Relaxed structures: Bi2InSe4I

One point defect at a time was put into Bi2InSe4I: I interstitial; Bi interstitial; Kr interstitial. The perfect cell has 24 atoms. Its lattice was held, and the atoms relaxed.

Bi2InSe4I (C2/m), relaxed in r2SCAN (our DFT code):
{"group": "C2/m", "cell": {"a": 13.332, "b": 4.084, "c": 10.055, "beta": 117.75}, "sites": [["Bi", "4i", 0.2094, 0, 0.7655], ["I", "2d", 0, 0.5, 0.5], ["In", "2a", 0, 0, 0], ["Se", "4i", 0.117, 0.5, 0.9377], ["Se", "4i", 0.1683, 0, 0.2871]]}

Bi2InSe4I (C2/m), relaxed in PBEsol (our DFT code):
{"group": "C2/m", "cell": {"a": 13.079, "b": 4.062, "c": 9.599, "beta": 116.62}, "sites": [["Bi", "4i", 0.2077, 0, 0.759], ["I", "2d", 0, 0.5, 0.5], ["In", "2a", 0, 0, 0], ["Se", "4i", 0.1192, 0.5, 0.9341], ["Se", "4i", 0.1659, 0, 0.2964]]}

Bi2InSe4I (C2/m), relaxed in rev-vdW-DF2 (CP2K) (doubtful: it relaxed to a cell whose proportions differ from the given one's by over 8%):
{"group": "C2/m", "cell": {"a": 13.338, "b": 4.154, "c": 9.431, "beta": 114.87}, "sites": [["Bi", "4i", 0.2146, 0, 0.7515], ["I", "2d", 0, 0.5, 0.5], ["In", "2a", 0, 0, 0], ["Se", "4i", 0.1206, 0.5, 0.9362], ["Se", "4i", 0.1594, 0, 0.3055]]}

A neutral I interstitial in Bi2InSe4I (C2/m), 24-atom cell, relaxed in r2SCAN (our DFT code):
25
Lattice="6.6643 -6.1264 0.1544 6.6643 6.1264 0.1544 -4.8864 0 8.7883" pbc="T T T"
In 0.02 -0.007 0.168
In 6.684 -1.996 0.321
In 6.657 2.061 0.302
Se 4.833 0.051 0.724
Se 4.833 4.073 0.725
Se 4.858 -4.064 0.838
Bi 2.779 -2.022 2.226
Bi 2.788 2.06 2.287
Bi 9.443 0.016 2.386
Se 0.941 0.011 2.717
Se 7.606 -2.017 2.873
Se 7.559 2.063 2.859
I 4.782 -0.168 4.396
I 4.764 4.296 4.403
I 3.494 -4.055 4.937
Se -0.415 2.063 5.295
I 2.192 2.035 5.891
Se 0.951 -1.967 6.535
Se 7.619 -0.034 6.692
Bi -1.184 -0.181 6.941
Bi 5.484 -1.819 7.094
Bi 5.832 2.063 7.101
Se 3.682 0.033 8.54
Se 3.681 4.088 8.534
Se 3.649 -4.065 8.604

A neutral I interstitial in Bi2InSe4I (C2/m), 24-atom cell, relaxed in PBEsol (our DFT code) (doubtful: a reported test of magnetic order or of stability may not show what is said of it):
25
Lattice="6.5342 -6.0926 0.2618 6.5342 6.0926 0.2618 -4.6405 0 8.4029" pbc="T T T"
In 0.035 0.007 0.137
In 6.569 -1.997 0.398
In 6.51 2.051 0.529
Se 4.706 0.027 0.823
Se 4.706 4.073 0.824
Se 4.74 -4.041 0.888
Bi 2.753 -2.009 2.238
Bi 2.784 2.049 2.33
Bi 9.288 0.019 2.511
Se 0.904 0.017 2.704
Se 7.441 -2.012 2.968
Se 7.399 2.054 3.063
I 4.769 -0.153 4.287
I 4.737 4.255 4.303
I 3.52 -4.027 4.825
Se -0.3 2.054 4.994
I 2.272 1.995 5.741
Se 1.11 -1.935 6.218
Se 7.651 -0.052 6.483
Bi -1.018 -0.162 6.654
Bi 5.52 -1.823 6.915
Bi 5.838 2.053 6.854
Se 3.778 -4.04 8.342
Se 3.757 0.082 8.281
Se 3.751 4.018 8.268

A neutral Bi interstitial in Bi2InSe4I (C2/m), 24-atom cell, relaxed in r2SCAN (our DFT code):
25
Lattice="6.6643 -6.1264 0.1544 6.6643 6.1264 0.1544 -4.8864 0 8.7883" pbc="T T T"
Se 5.024 0.082 0.229
In 6.518 -6.045 0.373
Se 4.76 -3.924 0.787
Se 4.76 4.087 0.787
Bi 9.376 0.082 2.208
Bi 2.709 -1.912 2.302
Bi 2.709 2.076 2.302
Se 7.557 -1.937 2.754
Se 0.809 0.082 2.834
Se 7.557 2.101 2.754
I 4.628 -3.874 4.356
I 4.628 4.037 4.356
I 4.248 0.082 4.586
Bi 0.605 0.082 6.145
Bi -2.471 0.082 6.234
Se 1.392 -2.627 6.312
Se 1.392 2.79 6.312
Se 7.482 0.082 6.626
Bi 5.753 -1.985 7.075
Bi 5.753 2.148 7.075
Se 3.719 0.082 8.366
Se 3.652 -4.107 8.597
Se 3.652 4.271 8.597
In 1.833 -2.011 8.939
In 1.833 2.175 8.939

A neutral Bi interstitial in Bi2InSe4I (C2/m), 24-atom cell, relaxed in PBEsol (our DFT code) (doubtful: a reported test of magnetic order or of stability may not show what is said of it):
25
Lattice="6.5342 -6.0926 0.2618 6.5342 6.0926 0.2618 -4.6405 0 8.4029" pbc="T T T"
In 6.501 -1.967 0.327
In 6.501 2.129 0.327
In 6.392 -6.011 0.417
Se 4.745 0.081 0.402
Se 4.58 -3.939 0.826
Se 4.58 4.102 0.826
Bi 2.721 -1.924 2.293
Bi 2.721 2.086 2.293
Bi 9.194 0.081 2.378
Se 0.809 0.081 2.841
Se 7.379 -1.965 2.926
Se 7.379 2.128 2.926
I 4.656 -3.868 4.23
I 4.656 4.03 4.23
I 4.329 0.081 4.46
Bi 0.911 0.081 5.85
Bi -2.166 0.081 6.044
Se 1.557 -2.643 6.067
Se 1.557 2.806 6.067
Se 7.546 0.081 6.396
Bi 5.732 -1.959 6.826
Bi 5.732 2.122 6.826
Se 3.73 0.081 8.14
Se 3.728 -4.025 8.34
Se 3.728 4.187 8.34

A neutral Bi interstitial in Bi2InSe4I (C2/m), 24-atom cell, relaxed in rev-vdW-DF2 (CP2K):
25
Lattice="6.6553 -6.2307 0.4279 6.6553 6.2307 0.4279 -4.5075 0 8.2837" pbc="T T T"
In 6.638 -2.01 0.504
In 6.638 2.176 0.504
In 6.489 -6.148 0.577
Se 4.869 0.083 0.589
Se 4.682 -4.03 0.922
Se 4.682 4.196 0.922
Bi 2.733 -1.988 2.416
Bi 2.733 2.155 2.416
Bi 9.341 0.083 2.647
Se 0.845 0.083 2.878
Se 7.489 -1.984 3.157
Se 7.489 2.151 3.157
I 4.845 -3.957 4.323
I 4.845 4.123 4.323
I 4.51 0.083 4.522
Bi 1.047 0.083 5.938
Bi -2.064 0.083 5.981
Se 1.825 -2.666 6.055
Se 1.825 2.832 6.055
Se 7.927 0.083 6.494
Bi 6.099 -2.012 6.927
Bi 6.099 2.178 6.927
Se 4.047 0.083 8.237
Se 4.022 -4.097 8.444
Se 4.022 4.264 8.444

A neutral Kr interstitial in Bi2InSe4I (C2/m), 24-atom cell, relaxed in r2SCAN (our DFT code):
25
Lattice="6.6643 -6.1264 0.1544 6.6643 6.1264 0.1544 -4.8864 0 8.7883" pbc="T T T"
In 6.555 -2.088 0.166
In 6.555 2.088 0.166
In 13.277 0 0.366
Se 4.748 0 0.569
Se 4.676 -4.129 0.73
Se 4.676 4.129 0.73
Bi 2.772 -2.04 2.026
Bi 2.772 2.04 2.026
Bi 9.329 0 2.372
Se 0.826 0 2.513
Se 7.532 -2.186 2.685
Se 7.532 2.186 2.685
I 5.454 0 4.003
I 4.056 -3.989 4.578
I 4.056 3.989 4.578
Kr 2.544 0 5.346
Se 0.676 -2.213 6.431
Se 0.676 2.213 6.431
Se 7.599 0 6.667
Bi -1.151 0 6.788
Bi 5.569 -1.928 7.001
Bi 5.569 1.928 7.001
Se 3.616 -4.088 8.363
Se 3.616 4.088 8.363
Se 3.494 0 8.545

A neutral Kr interstitial in Bi2InSe4I (C2/m), 24-atom cell, relaxed in PBEsol (our DFT code) (doubtful: a reported test of magnetic order or of stability may not show what is said of it):
25
Lattice="6.5342 -6.0926 0.2618 6.5342 6.0926 0.2618 -4.6405 0 8.4029" pbc="T T T"
In 6.427 -2.103 0.279
In 6.427 2.103 0.279
Se 4.651 0 0.607
In 13.02 0 0.555
Se 4.551 -4.133 0.807
Se 4.551 4.133 0.807
Bi 2.75 -1.996 2.061
Bi 2.75 1.996 2.061
Se 0.775 0 2.528
Bi 9.171 0 2.557
Se 7.377 -2.21 2.814
Se 7.377 2.21 2.814
I 5.385 0 3.854
I 4.076 -3.949 4.485
I 4.076 3.949 4.485
Kr 2.617 0 5.29
Se 0.823 -2.25 6.14
Se 0.823 2.25 6.14
Bi -0.971 0 6.429
Se 7.601 0 6.447
Bi 5.552 -1.898 6.806
Bi 5.552 1.898 6.806
Se 3.726 -4.083 8.112
Se 3.726 4.083 8.112
Se 3.592 0 8.351
